Relaxed crystal structures

TiGa2 (I41/amd), relaxed in LDA:
{"group": "I4_1/amd", "origin": 2, "cell": {"a": 3.836, "c": 23.868}, "sites": [["Ti", "8e", 0, 0.25, 0.2989], ["Ga", "8e", 0, 0.25, 0.1245], ["Ga", "8e", 0, 0.25, 0.7865]]}
